Relaxed structures: amorphous Al0.5Zr0.5O1.07N0.46 on 4H-SiC

The learned potential PET-MAD made the insulator by melting and quenching. DFT then relaxed each cell, the stacks only partly.

A periodic stack with two interfaces, and hydrogen caps where the channel is cut (Al21C120H24N23O51Si120Zr21), relaxed in r2SCAN:
380
Lattice="9.2284 5.328 0 -9.2284 5.328 0 0 0 43.7545" pbc="T T T"
Si 0.025 0.019 0.036
Si -6.12 5.386 0.016
Si 3.043 5.394 0.027
Si 1.537 8.038 0.042
Si 4.63 2.687 0.08
Si -1.482 8.024 0.054
C -3.09 1.786 0.551
C 0.014 1.787 0.623
C 3.091 1.814 0.643
C -1.54 4.435 0.603
C -4.588 4.471 0.599
C 1.543 4.463 0.628
C 4.59 4.473 0.608
C 7.686 4.488 0.582
C 0.032 7.119 0.645
C 3.091 7.161 0.607
C -7.675 4.476 0.653
C -3.05 7.131 0.658
Si 0.001 1.779 2.511
Si 3.077 1.783 2.522
Si -7.688 4.446 2.53
Si -4.605 4.44 2.499
Si -1.541 4.436 2.497
Si 1.539 4.441 2.508
Si 4.609 4.448 2.509
Si 7.686 4.455 2.498
Si -3.071 7.101 2.528
Si 0.009 7.101 2.52
Si 3.082 7.116 2.509
Si 6.147 7.105 2.476
C -1.538 0.888 3.142
C 1.538 0.888 3.142
C -6.152 3.552 3.142
C -3.076 3.552 3.142
C 0 3.552 3.142
C 3.076 3.552 3.142
C 6.152 3.552 3.142
C -4.614 6.216 3.142
C -1.538 6.216 3.142
C 1.538 6.216 3.142
C 4.614 6.216 3.142
C 0 8.88 3.142
Si -1.538 0.888 5.036
Si 1.538 0.888 5.036
Si -6.152 3.552 5.036
Si -3.076 3.552 5.036
Si 0 3.552 5.036
Si 3.076 3.552 5.036
Si 6.152 3.552 5.036
Si -4.614 6.216 5.036
Si -1.538 6.216 5.036
Si 1.538 6.216 5.036
Si 4.614 6.216 5.036
Si 0 8.88 5.036
C -3.076 1.776 5.666
C 0 1.776 5.666
C 3.076 1.776 5.666
C -7.69 4.44 5.666
C -4.614 4.44 5.666
C -1.538 4.44 5.666
C 1.538 4.44 5.666
C 4.614 4.44 5.666
C 7.69 4.44 5.666
C -3.076 7.104 5.666
C 0 7.104 5.666
C 3.076 7.104 5.666
Si -3.076 1.776 7.554
Si 0 1.776 7.554
Si 3.076 1.776 7.554
Si -7.69 4.44 7.554
Si -4.614 4.44 7.554
Si -1.538 4.44 7.554
Si 1.538 4.44 7.554
Si 4.614 4.44 7.554
Si 7.69 4.44 7.554
Si -3.076 7.104 7.554
Si 0 7.104 7.554
Si 3.076 7.104 7.554
C 0 0 8.178
C -4.614 2.664 8.178
C -1.538 2.664 8.178
C 1.538 2.664 8.178
C 4.614 2.664 8.178
C -6.152 5.328 8.178
C -3.076 5.328 8.178
C 0 5.328 8.178
C 3.076 5.328 8.178
C 6.152 5.328 8.178
C -1.538 7.992 8.178
C 1.538 7.992 8.178
Si 0 0 10.071
Si -4.614 2.664 10.071
Si -1.538 2.664 10.071
Si 1.538 2.664 10.071
Si 4.614 2.664 10.071
Si -6.152 5.328 10.071
Si -3.076 5.328 10.071
Si 0 5.328 10.071
Si 3.076 5.328 10.071
Si 6.152 5.328 10.071
Si -1.538 7.992 10.071
Si 1.538 7.992 10.071
C -3.076 1.776 10.702
C 0 1.776 10.702
C 3.076 1.776 10.702
C -7.69 4.44 10.702
C -4.614 4.44 10.702
C -1.538 4.44 10.702
C 1.538 4.44 10.702
C 4.614 4.44 10.702
C 7.69 4.44 10.702
C -3.076 7.104 10.702
C 0 7.104 10.702
C 3.076 7.104 10.702
H -3.076 1.776 11.772
H 0 1.776 11.772
H 3.076 1.776 11.772
H -7.69 4.44 11.772
H -4.614 4.44 11.772
H -1.538 4.44 11.772
H 1.538 4.44 11.772
H 4.614 4.44 11.772
H 7.69 4.44 11.772
H -3.076 7.104 11.772
H 0 7.104 11.772
H 3.076 7.104 11.772
H -3.076 1.776 15.632
H 0 1.776 15.632
H 3.076 1.776 15.632
H -7.69 4.44 15.632
H -4.614 4.44 15.632
H -1.538 4.44 15.632
H 1.538 4.44 15.632
H 4.614 4.44 15.632
H 7.69 4.44 15.632
H -3.076 7.104 15.632
H 0 7.104 15.632
H 3.076 7.104 15.632
C -3.076 1.776 16.702
C 0 1.776 16.702
C 3.076 1.776 16.702
C -7.69 4.44 16.702
C -4.614 4.44 16.702
C -1.538 4.44 16.702
C 1.538 4.44 16.702
C 4.614 4.44 16.702
C 7.69 4.44 16.702
C -3.076 7.104 16.702
C 0 7.104 16.702
C 3.076 7.104 16.702
Si 0 0 17.333
Si -4.614 2.664 17.333
Si -1.538 2.664 17.333
Si 1.538 2.664 17.333
Si 4.614 2.664 17.333
Si -6.152 5.328 17.333
Si -3.076 5.328 17.333
Si 0 5.328 17.333
Si 3.076 5.328 17.333
Si 6.152 5.328 17.333
Si -1.538 7.992 17.333
Si 1.538 7.992 17.333
C 0 0 19.227
C -4.614 2.664 19.227
C -1.538 2.664 19.227
C 1.538 2.664 19.227
C 4.614 2.664 19.227
C -6.152 5.328 19.227
C -3.076 5.328 19.227
C 0 5.328 19.227
C 3.076 5.328 19.227
C 6.152 5.328 19.227
C -1.538 7.992 19.227
C 1.538 7.992 19.227
Si -3.076 1.776 19.85
Si 0 1.776 19.85
Si 3.076 1.776 19.85
Si -7.69 4.44 19.85
Si -4.614 4.44 19.85
Si -1.538 4.44 19.85
Si 1.538 4.44 19.85
Si 4.614 4.44 19.85
Si 7.69 4.44 19.85
Si -3.076 7.104 19.85
Si 0 7.104 19.85
Si 3.076 7.104 19.85
C -3.076 1.776 21.738
C 0 1.776 21.738
C 3.076 1.776 21.738
C -7.69 4.44 21.738
C -4.614 4.44 21.738
C -1.538 4.44 21.738
C 1.538 4.44 21.738
C 4.614 4.44 21.738
C 7.69 4.44 21.738
C -3.076 7.104 21.738
C 0 7.104 21.738
C 3.076 7.104 21.738
Si -1.538 0.888 22.369
Si 1.538 0.888 22.369
Si -6.152 3.552 22.369
Si -3.076 3.552 22.369
Si 0 3.552 22.369
Si 3.076 3.552 22.369
Si 6.152 3.552 22.369
Si -4.614 6.216 22.369
Si -1.538 6.216 22.369
Si 1.538 6.216 22.369
Si 4.614 6.216 22.369
Si 0 8.88 22.369
C -1.538 0.888 24.262
C 1.538 0.888 24.262
C -6.152 3.552 24.262
C -3.076 3.552 24.262
C 0 3.552 24.262
C 3.076 3.552 24.262
C 6.152 3.552 24.262
C -4.614 6.216 24.262
C -1.538 6.216 24.262
C 1.538 6.216 24.262
C 4.614 6.216 24.262
C 0 8.88 24.262
Si -0.007 1.768 24.916
Si 3.071 1.777 24.891
Si -4.615 4.435 24.894
Si -1.535 4.424 24.898
Si 1.538 4.43 24.881
Si 4.617 4.441 24.89
Si -3.074 7.098 24.902
Si -0.002 7.094 24.879
Si 3.077 7.101 24.887
Si 6.151 7.099 24.913
Si -1.541 9.763 24.893
Si 1.532 9.765 24.889
C 1.533 4.394 26.749
C -0.022 1.733 26.84
C -4.626 4.418 26.793
C -1.532 4.388 26.802
C 4.62 4.425 26.76
C -6.172 7.086 26.776
C -3.075 7.071 26.822
C -0.013 7.06 26.769
C 3.064 7.084 26.77
C 6.143 7.08 26.82
C -1.547 9.739 26.78
C 1.516 9.742 26.782
Si 1.52 2.624 27.436
Si 4.588 2.653 27.388
Si -6.173 5.316 27.373
Si -3.076 5.27 27.388
Si 0.018 5.274 27.372
Si 3.074 5.288 27.385
Si 6.147 5.296 27.444
Si -1.524 7.976 27.394
Si 1.516 7.956 27.354
Si 4.593 7.962 27.431
Si -0.026 10.606 27.434
Si -1.558 2.612 27.494
O 4.576 2.733 29.001
O -2.941 5.11 29.04
O -6.262 5.349 28.994
O 1.448 7.935 29.013
O 1.433 2.712 29.077
O 0.09 5.207 29.055
O 6.223 5.231 29.079
N 2.961 5.273 29.079
O -1.403 7.976 29.072
O -0.084 10.514 29.102
O -1.635 2.542 29.182
N 4.557 7.972 29.165
Al 1.561 4.314 29.765
Zr 3.09 6.998 30.145
Zr -1.548 6.156 30.278
Zr 5.681 3.666 30.363
Zr -3.326 3.489 30.462
Zr 0.229 8.867 30.537
Zr -0.979 1.129 30.732
Zr -6.507 5.264 30.905
N -3.064 7.137 31.041
O 7.453 4.436 31.436
N 2.2 8.578 31.373
O -1.814 4.602 31.478
O 1.866 4.639 31.451
O -4.62 4.838 31.56
N -8.563 5.347 31.615
O -0.2 7.086 31.613
N -2.527 2.053 31.821
O 0.03 2.598 31.984
O 3.893 6.575 32.059
O -6.349 6.954 32.169
N 4.906 3.684 32.392
Zr -4.307 6.77 32.572
Al -1.282 3.508 32.75
Zr 3.205 4.765 32.881
Al 1.397 2.19 33.005
Al 3.056 8.129 32.98
Al -2.378 9.2 33.112
Al 0.737 10.155 33.437
Al 5.997 6.943 33.466
Zr -0.096 6.932 33.642
O -2.431 7.405 33.732
O -0.558 8.979 33.709
O -4.519 2.87 33.763
O -0.696 4.952 33.786
O 2.029 6.798 33.838
O 1.839 3.584 34.015
O -6.956 4.12 34.02
O 6.238 5.25 34.244
O -1.883 2.613 34.347
N 0.822 1.066 34.391
N -4.67 5.862 34.55
O 3.647 4.755 35.095
Al -3.232 6.777 35.194
Al -0.464 1.953 35.364
Zr -3.952 3.812 35.535
Al -0.735 4.877 35.603
Zr -6.556 5.816 35.561
Al 5.304 4.61 35.763
O -2.44 5.313 35.81
O 0.163 6.408 35.797
Zr 2.827 6.662 35.828
Al 2.055 3.687 35.884
N 4.715 7.135 36.135
O -3.311 8.233 36.177
O 2.853 2.233 36.363
N 0.136 3.454 36.358
O -1.062 1.026 36.722
O -5.395 4.441 36.791
O -7.836 5.055 37.201
O 2.353 5.105 37.224
O 1.992 7.801 37.261
O -2.817 3.285 37.405
O 5.218 4.968 37.515
Al 5.58 6.873 37.781
Al -6.651 3.974 37.979
Zr 0.319 6.682 38.02
Zr 8.847 5.149 38.157
O -0.77 8.433 38.17
Zr -0.783 2.744 38.337
N -1.517 5.893 38.272
Zr -2.785 7.604 38.255
Al -2.896 4.734 38.453
Al 3.686 5.197 38.494
O 6.974 6.536 38.89
O -4.18 5.794 38.954
N 4.351 6.836 39.237
N 0.224 1.2 39.469
O 1.481 6.218 39.62
N -6.685 3.923 39.814
O -0.09 3.862 39.807
O -2.648 3.771 39.914
O 3.5 4.187 39.902
N -3.123 8.308 39.981
Zr 2.915 7.297 40.654
Zr -4.713 4.794 40.807
Zr 6.112 7.005 40.805
Al 4.938 4.012 40.957
Zr 1.505 4.405 40.977
Al -1.462 4.353 41.236
Al 0.14 1.72 41.259
Al -7.558 4.539 41.361
Al -2.804 7.283 41.467
N -4.642 2.802 41.858
N 5.88 5.331 41.905
N -2.971 5.472 41.95
N -1.463 2.544 41.952
N 1.518 2.663 42.01
N -0.045 5.24 42.03
O -9.004 5.391 42.075
N -6.114 5.4 42.069
O 2.905 5.563 42.118
O 1.569 8.235 42.134
O -4.404 8.006 42.175
O -1.452 8.008 42.203
Si -4.613 2.719 43.646
Si 6.104 5.334 43.635
Si -1.522 2.643 43.712
Si 1.557 2.686 43.717
Si -0.003 5.342 43.714
Si -3.046 5.368 43.729
